Relaxed crystal structures

CsAgThTe3 (Cmcm), relaxed in r2SCAN+rVV10:
{"group": "Cmcm", "cell": {"a": 4.549, "b": 16.572, "c": 11.758}, "sites": [["Th", "4a", 0, 0, 0], ["Ag", "4c", 0, 0.4626, 0.25], ["Cs", "4c", 0, 0.7478, 0.25], ["Te", "4c", 0, 0.065, 0.25], ["Te", "8f", 0, 0.3727, 0.0484]]}

CsAgHfTe3 (Cmcm), relaxed in r2SCANh:
{"group": "Cmcm", "cell": {"a": 4.254, "b": 17.04, "c": 11.233}, "sites": [["Hf", "4a", 0, 0, 0], ["Ag", "4c", 0, 0.4575, 0.25], ["Cs", "4c", 0, 0.7518, 0.25], ["Te", "4c", 0, 0.0617, 0.25], ["Te", "8f", 0, 0.3833, 0.0347]]}

CsThAgPo3 (Cmcm), relaxed in r2SCAN+rVV10:
{"group": "Cmcm", "cell": {"a": 4.626, "b": 16.836, "c": 11.972}, "sites": [["Th", "4a", 0, 0, 0], ["Ag", "4c", 0, 0.4621, 0.25], ["Cs", "4c", 0, 0.7506, 0.25], ["Po", "4c", 0, 0.0679, 0.25], ["Po", "8f", 0, 0.3697, 0.0467]]}

Ba2Ag2ThTe5 (C2/m), relaxed in r2SCAN+rVV10:
{"group": "C2/m", "cell": {"a": 15.205, "b": 4.651, "c": 10.734, "beta": 116.45}, "sites": [["Th", "2a", 0, 0, 0], ["Ba", "4i", 0.168, 0, 0.7027], ["Ag", "4i", 0.5595, 0, 0.288], ["Te", "4i", 0.1646, 0, 0.3088], ["Te", "4i", 0.6239, 0, 0.9466], ["Te", "2d", 0, 0.5, 0.5]]}

RbAg2TaTe4 (I-42m), relaxed in r2SCAN+rVV10:
{"group": "I-42m", "cell": {"a": 7.588, "c": 9.537}, "sites": [["Ta", "2a", 0, 0, 0], ["Rb", "2b", 0, 0, 0.5], ["Ag", "4d", 0, 0.5, 0.25], ["Te", "8i", 0.1986, 0.1986, 0.1586]]}

RbThAgPo3 (Cmcm), relaxed in r2SCAN+rVV10:
{"group": "Cmcm", "cell": {"a": 4.608, "b": 16.127, "c": 11.926}, "sites": [["Th", "4a", 0, 0, 0], ["Ag", "4c", 0, 0.4634, 0.25], ["Rb", "4c", 0, 0.754, 0.25], ["Po", "4c", 0, 0.0744, 0.25], ["Po", "8f", 0, 0.364, 0.0488]]}

CsThAgPo3 (P21/m), relaxed in r2SCAN+rVV10:
{"group": "P2_1/m", "cell": {"a": 10.176, "b": 4.65, "c": 11.045, "beta": 110.94}, "sites": [["Cs", "2e", 0.2751, 0.25, 0.2393], ["Ag", "2e", 0.419, 0.25, 0.9072], ["Th", "2e", 0.807, 0.25, 0.3394], ["Po", "2e", 0.397, 0.25, 0.6323], ["Po", "2e", 0.7312, 0.25, 0.0397], ["Po", "2e", 0.9664, 0.25, 0.6546]]}

NaThAgPo3 (Pnma), no spin, relaxed in r2SCAN+rVV10:
{"group": "Pnma", "cell": {"a": 12.704, "b": 4.657, "c": 12.896}, "sites": [["Na", "4c", 0.2909, 0.25, 0.028], ["Th", "4c", 0.4688, 0.25, 0.3049], ["Ag", "4c", 0.2326, 0.25, 0.7176], ["Po", "4c", 0.2116, 0.25, 0.3319], ["Po", "4c", 0.4053, 0.25, 0.5655], ["Po", "4c", 0.0332, 0.25, 0.6285]]}

CsThAgPo3 (Cmmm), relaxed in r2SCAN+rVV10:
{"group": "Cmmm", "cell": {"a": 17.332, "b": 11.914, "c": 4.615}, "sites": [["Th", "4e", 0.25, 0.25, 0], ["Ag", "4h", 0.2828, 0, 0.5], ["Cs", "2d", 0, 0, 0.5], ["Cs", "2b", 0.5, 0, 0], ["Po", "4g", 0.18, 0, 0], ["Po", "8q", 0.1242, 0.2993, 0.5]]}
